Relaxed crystal structures

CrSn2O6 (P-31m), relaxed in r2SCAN+U+rVV10:
{"group": "P-31m", "cell": {"a": 5.184, "c": 4.238}, "sites": [["Cr", "1a", 0, 0, 0], ["Sn", "2d", "1/3", "2/3", 0.5], ["O", "6k", 0.3224, 0, 0.2456]]}

CrSn2O6 (P42/mnm), relaxed in r2SCAN+U+rVV10:
{"group": "P4_2/mnm", "cell": {"a": 4.623, "c": 9.369}, "sites": [["Cr", "2a", 0, 0, 0], ["Sn", "4e", 0, 0, 0.3329], ["O", "4f", 0.2905, 0.2905, 0], ["O", "8j", 0.3103, 0.3103, 0.3417]]}

CrSn2O6 (Pbcn), relaxed in r2SCAN+U+rVV10:
{"group": "Pbcn", "cell": {"a": 13.737, "b": 5.581, "c": 5.135}, "sites": [["Cr", "4c", 0, 0.1448, 0.25], ["Sn", "8d", 0.1621, 0.3298, 0.7313], ["O", "8d", 0.0848, 0.3722, 0.3909], ["O", "8d", 0.0715, 0.1049, 0.9212], ["O", "8d", 0.2564, 0.1004, 0.5559]]}

CrSn2O6 (P-421m), relaxed in r2SCAN+U+rVV10:
{"group": "P-42_1m", "cell": {"a": 4.634, "c": 37.392}, "sites": [["Cr", "2c", 0, 0.5, 0.0188], ["Cr", "2c", 0, 0.5, 0.9431], ["Cr", "2c", 0, 0.5, 0.0945], ["Cr", "2c", 0, 0.5, 0.8672], ["Sn", "2c", 0, 0.5, 0.1741], ["Sn", "2c", 0, 0.5, 0.7834], ["Sn", "2c", 0, 0.5, 0.2608], ["Sn", "2c", 0, 0.5, 0.6961], ["Sn", "2c", 0, 0.5, 0.3477], ["Sn", "2c", 0, 0.5, 0.6089], ["Sn", "2c", 0, 0.5, 0.4347], ["Sn", "2c", 0, 0.5, 0.5218], ["O", "4e", 0.3049, 0.8049, 0.0189], ["O", "4e", 0.3048, 0.8048, 0.9434], ["O", "4e", 0.3044, 0.8044, 0.0947], ["O", "4e", 0.2959, 0.7959, 0.8682], ["O", "4e", 0.31, 0.81, 0.1725], ["O", "4e", 0.3066, 0.8066, 0.7828], ["O", "4e", 0.3066, 0.8066, 0.2604], ["O", "4e", 0.3064, 0.8064, 0.6958], ["O", "4e", 0.3065, 0.8065, 0.3476], ["O", "4e", 0.3064, 0.8064, 0.6088], ["O", "4e", 0.3064, 0.8064, 0.4347], ["O", "4e", 0.3064, 0.8064, 0.5218]]}

CrSn2O6 (P21/c), relaxed in r2SCAN+U+rVV10:
{"group": "P2_1/c", "cell": {"a": 7.742, "b": 4.643, "c": 5.564, "beta": 92.06}, "sites": [["Cr", "2a", 0, 0, 0], ["Sn", "4e", 0.324, 0.0038, 0.3371], ["O", "4e", 0.0867, 0.2884, 0.7914], ["O", "4e", 0.222, 0.6747, 0.5265], ["O", "4e", 0.4321, 0.3182, 0.1406]]}

CrSn2O6 (P21/c), relaxed in r2SCAN+U+rVV10:
{"group": "P2_1/c", "cell": {"a": 30.973, "b": 4.642, "c": 5.607, "beta": 92.95}, "sites": [["Cr", "4e", 0.0375, -0.0093, 0.1673], ["Cr", "4e", 0.113, 0.0127, 0.4789], ["Sn", "4e", 0.1945, -0.0003, 0.8234], ["Sn", "4e", 0.2819, -0.0003, 0.1585], ["Sn", "4e", 0.3691, 0, 0.4953], ["Sn", "4e", 0.4564, 0, 0.8318], ["O", "4e", 0.0603, 0.3135, 0.9599], ["O", "4e", 0.0152, 0.6897, 0.3663], ["O", "4e", 0.1357, 0.292, 0.2757], ["O", "4e", 0.0907, 0.6917, 0.6909], ["O", "4e", 0.2215, 0.3095, 0.6233], ["O", "4e", 0.1678, 0.6795, 0.0153], ["O", "4e", 0.3089, 0.3058, 0.9573], ["O", "4e", 0.2548, 0.6926, 0.3588], ["O", "4e", 0.3963, 0.3047, 0.2932], ["O", "4e", 0.342, 0.6949, 0.697], ["O", "4e", 0.4836, 0.3044, 0.6295], ["O", "4e", 0.4292, 0.6954, 0.0339]]}

CrSn2O6 (Pmn21), relaxed in r2SCAN+U+rVV10:
{"group": "Pmn2_1", "cell": {"a": 3.117, "b": 55.771, "c": 4.607}, "sites": [["Cr", "2a", 0, 0.0184, -0.0093], ["Cr", "2a", 0, 0.9447, -0.0089], ["Cr", "2a", 0, 0.0922, -0.0081], ["Cr", "2a", 0, 0.8711, 0], ["Sn", "2a", 0, 0.1697, -0.0015], ["Sn", "2a", 0, 0.7863, 0.0013], ["Sn", "2a", 0, 0.2578, 0.0003], ["Sn", "2a", 0, 0.6982, 0.0008], ["Sn", "2a", 0, 0.3458, 0.0006], ["Sn", "2a", 0, 0.6101, 0.0007], ["Sn", "2a", 0, 0.4339, 0.0007], ["Sn", "2a", 0, 0.522, 0.0007], ["O", "2a", 0, 0.0395, 0.3103], ["O", "2a", 0, 0.9974, 0.671], ["O", "2a", 0, 0.9658, 0.3102], ["O", "2a", 0, 0.9235, 0.6737], ["O", "2a", 0, 0.1138, 0.3073], ["O", "2a", 0, 0.071, 0.6716], ["O", "2a", 0, 0.8924, 0.3061], ["O", "2a", 0, 0.8474, 0.702], ["O", "2a", 0, 0.197, 0.2989], ["O", "2a", 0, 0.1445, 0.6723], ["O", "2a", 0, 0.8134, 0.3023], ["O", "2a", 0, 0.7586, 0.7075], ["O", "2a", 0, 0.2856, 0.292], ["O", "2a", 0, 0.2301, 0.7068], ["O", "2a", 0, 0.7261, 0.2923], ["O", "2a", 0, 0.6702, 0.7102], ["O", "2a", 0, 0.3738, 0.2908], ["O", "2a", 0, 0.3179, 0.7101], ["O", "2a", 0, 0.6381, 0.2909], ["O", "2a", 0, 0.5821, 0.7108], ["O", "2a", 0, 0.462, 0.2906], ["O", "2a", 0, 0.4059, 0.7107], ["O", "2a", 0, 0.55, 0.2906], ["O", "2a", 0, 0.494, 0.7109]]}

CrSn2O6 (Pmn21), relaxed in r2SCAN+U+rVV10:
{"group": "Pmn2_1", "cell": {"a": 3.117, "b": 13.932, "c": 4.623}, "sites": [["Cr", "2a", 0, 0.0733, 0], ["Sn", "2a", 0, 0.7638, 0.0017], ["Sn", "2a", 0, 0.4121, -0.0002], ["O", "2a", 0, 0.1682, 0.2991], ["O", "2a", 0, 0.9859, 0.6969], ["O", "2a", 0, 0.865, 0.3269], ["O", "2a", 0, 0.6554, 0.6998], ["O", "2a", 0, 0.5211, 0.298], ["O", "2a", 0, 0.3044, 0.6972]]}

CrSn2O6 (Pca21), relaxed in r2SCAN+U+rVV10:
{"group": "Pca2_1", "cell": {"a": 5.593, "b": 27.51, "c": 5.106}, "sites": [["Cr", "4a", 0.391, 0.0368, 0.2442], ["Cr", "4a", 0.3935, 0.8898, 0.25], ["Sn", "4a", 0.4212, 0.1915, 0.2655], ["Sn", "4a", 0.4246, 0.7204, 0.2639], ["Sn", "4a", 0.4249, 0.3678, 0.2642], ["Sn", "4a", 0.4249, 0.5441, 0.2643], ["O", "4a", 0.6297, 0.0758, 0.4118], ["O", "4a", 0.6345, 0.9986, 0.0762], ["O", "4a", 0.6287, 0.9283, 0.4113], ["O", "4a", 0.6263, 0.8475, 0.1049], ["O", "4a", 0.6469, 0.2394, 0.4355], ["O", "4a", 0.6497, 0.1469, 0.0702], ["O", "4a", 0.6499, 0.7676, 0.441], ["O", "4a", 0.6482, 0.6727, 0.0912], ["O", "4a", 0.6484, 0.4154, 0.4376], ["O", "4a", 0.6484, 0.3202, 0.0901], ["O", "4a", 0.6485, 0.5917, 0.4376], ["O", "4a", 0.6484, 0.4964, 0.0909]]}

CrSn2O6 (P21/c), relaxed in r2SCAN+U+rVV10:
{"group": "P2_1/c", "cell": {"a": 31.107, "b": 4.575, "c": 5.65, "beta": 95.66}, "sites": [["Cr", "4e", 0.0375, -0.0047, 0.1806], ["Cr", "4e", 0.1116, 0.0078, 0.895], ["Sn", "4e", 0.1936, 0.0003, 0.2571], ["Sn", "4e", 0.2813, -0.0004, 0.6104], ["Sn", "4e", 0.3688, 0.0001, 0.9663], ["Sn", "4e", 0.4563, 0, 0.3221], ["O", "4e", 0.0612, 0.2731, 0.4116], ["O", "4e", 0.0135, 0.7239, 0.3869], ["O", "4e", 0.1358, 0.265, 0.6797], ["O", "4e", 0.0888, 0.7299, 0.6687], ["O", "4e", 0.2216, 0.2981, 0.0551], ["O", "4e", 0.1659, 0.695, 0.455], ["O", "4e", 0.309, 0.2979, 0.41], ["O", "4e", 0.2534, 0.7016, 0.8106], ["O", "4e", 0.3966, 0.2976, 0.7657], ["O", "4e", 0.341, 0.7024, 0.1669], ["O", "4e", 0.484, 0.2976, 0.1215], ["O", "4e", 0.4285, 0.7023, 0.5227]]}

CrSn2O6 (P21/c), relaxed in r2SCAN+U+rVV10:
{"group": "P2_1/c", "cell": {"a": 30.661, "b": 4.619, "c": 5.623, "beta": 92.11}, "sites": [["Cr", "4e", 0.0379, -0.0097, 0.8518], ["Cr", "4e", 0.1146, 0.0117, 0.5839], ["Sn", "4e", 0.1965, -0.0002, 0.2745], ["Sn", "4e", 0.2831, 0.0009, 0.62], ["Sn", "4e", 0.3699, -0.0002, 0.3103], ["Sn", "4e", 0.4566, 0.0001, 0.6548], ["O", "4e", 0.0619, 0.3085, 0.076], ["O", "4e", 0.0147, 0.6945, 0.6384], ["O", "4e", 0.139, 0.2765, 0.807], ["O", "4e", 0.0908, 0.6986, 0.3524], ["O", "4e", 0.227, 0.2599, 0.0461], ["O", "4e", 0.1676, 0.7026, 0.0586], ["O", "4e", 0.3133, 0.2676, 0.8558], ["O", "4e", 0.2531, 0.7323, 0.844], ["O", "4e", 0.4, 0.2675, 0.0865], ["O", "4e", 0.3398, 0.732, 0.0747], ["O", "4e", 0.4867, 0.2676, 0.8907], ["O", "4e", 0.4266, 0.7324, 0.8786]]}

CrSn2O6 (P21212), relaxed in r2SCAN+U+rVV10:
{"group": "P2_12_12", "cell": {"a": 4.549, "b": 4.841, "c": 36.181}, "sites": [["Cr", "2a", 0, 0, 0.0141], ["Cr", "2a", 0, 0, 0.8716], ["Cr", "2b", 0, 0.5, 0.0582], ["Cr", "2b", 0, 0.5, 0.9139], ["Sn", "2a", 0, 0, 0.165], ["Sn", "2a", 0, 0, 0.2549], ["Sn", "2a", 0, 0, 0.3441], ["Sn", "2a", 0, 0, 0.4332], ["Sn", "2a", 0, 0, 0.5222], ["Sn", "2a", 0, 0, 0.6112], ["Sn", "2a", 0, 0, 0.7], ["Sn", "2a", 0, 0, 0.7885], ["O", "4c", 0.2047, 0.8157, 0.4777], ["O", "4c", 0.2049, 0.8158, 0.5667], ["O", "4c", 0.2052, 0.8161, 0.3887], ["O", "4c", 0.206, 0.8167, 0.6557], ["O", "4c", 0.2072, 0.8181, 0.2996], ["O", "4c", 0.2103, 0.8204, 0.7445], ["O", "4c", 0.2148, 0.8266, 0.2103], ["O", "4c", 0.2254, 0.335, 0.0188], ["O", "4c", 0.2274, 0.8401, 0.8331], ["O", "4c", 0.2286, 0.8349, 0.0533], ["O", "4c", 0.2265, 0.3234, 0.8743], ["O", "4c", 0.2329, 0.8303, 0.9089]]}
